Relaxed structures from a DFT study of the gas-phase ligand exchange WCl6 + Al(CH3)3 → W(CH3)Cl5 + Al(CH3)2Cl

They can include metastable forms and fragments. Learned potentials proposed many of the starting structures.

A free molecule (1 C, 5 Cl, 3 H and 1 W atoms, singlet), relaxed in ωB97X-D3(BJ):
10
pbc="F F F"
W 0.282 0.344 0.651
C -0.553 -0.532 -1.11
H 0.09 -0.452 -1.991
H -0.895 -1.56 -0.967
H -1.424 0.148 -1.213
Cl -1.186 -1.002 1.721
Cl 1.81 0.633 2.31
Cl 1.206 1.776 -0.837
Cl -1.083 2.067 1.262
Cl 1.753 -1.423 0.174

The products' complex (1 Al, 3 C, 6 Cl, 9 H and 1 W atoms, singlet), relaxed in ωB97X-D3(BJ):
20
pbc="F F F"
W -1.215 -1.43 1.992
Cl 0.848 -0.695 0.863
Cl -2.994 -2.192 3.157
Cl -1.54 0.599 2.857
Cl -1.289 -3.326 0.761
Cl -0.224 2.611 0.293
Cl 0.416 -2.131 3.384
Al 0.999 1.161 -0.737
C -1.895 -0.552 0.195
H -2.96 -0.781 0.433
H -1.749 0.531 0.129
H -1.6 -1.058 -0.727
C 2.918 1.429 -0.542
H 3.2 1.649 0.5
H 3.253 2.283 -1.157
H 3.493 0.546 -0.87
C 0.196 0.445 -2.369
H 0.647 0.939 -3.248
H 0.388 -0.636 -2.482
H -0.891 0.608 -2.433
